Relaxed structures from a DFT study of the aqueous oxidation of the Ge-Si bond of GeH2(SiH3)-SiH3 (a cluster model of SiGe) by Cl2; 3 further explicit waters, one-step oxidation

They can include metastable forms and fragments. Learned potentials proposed many of the starting structures.

The reactants' complex (2 Cl, 1 Ge, 14 H, 3 O and 2 Si atoms, singlet), relaxed in B3LYP-D4 in a continuum of water:
22
pbc="F F F"
Si -1.74 0.655 1.643
Ge -1.456 1.048 -0.697
Si -1.887 -0.921 -1.983
Cl 2.067 1.069 2.267
Cl 1.545 0.41 4.171
O 1.143 -2.236 0.513
O 2.698 1.83 0.021
O 2.323 -0.511 -1.284
H -1.336 1.836 2.447
H -3.169 0.356 1.923
H -0.931 -0.515 2.073
H -2.438 2.156 -1.142
H -0.031 1.559 -0.988
H -1.62 -0.682 -3.427
H -1.03 -2.046 -1.527
H -3.31 -1.325 -1.829
H 0.507 -2.789 0.032
H 0.603 -1.775 1.174
H 1.953 2.403 -0.219
H 2.545 0.991 -0.492
H 1.702 -0.392 -2.019
H 1.863 -1.122 -0.657

The products' complex (2 Cl, 1 Ge, 14 H, 3 O and 2 Si atoms, singlet), relaxed in B3LYP-D4 in a continuum of water:
22
pbc="F F F"
Si 0.799 -2.703 1.233
Ge -1.102 -1.259 1.217
Si 2.465 1.167 0.114
Cl -1.726 -1.152 3.415
Cl -0.248 -1.406 -1.753
O 1.209 1.154 -0.987
O -2.44 0.791 -1.799
O -0.89 2.613 -1.129
H 1.976 -2.019 0.651
H 0.494 -3.935 0.467
H 1.108 -3.074 2.64
H -0.877 0.227 0.927
H -2.393 -1.796 0.588
H 1.994 0.743 1.454
H 3.543 0.26 -0.344
H 2.937 2.568 0.158
H 0.806 0.28 -1.253
H -1.614 1.866 -1.39
H -3.089 0.584 -1.106
H -1.123 2.97 -0.253
H -1.825 0.013 -1.821
H -0.002 2.107 -1.03
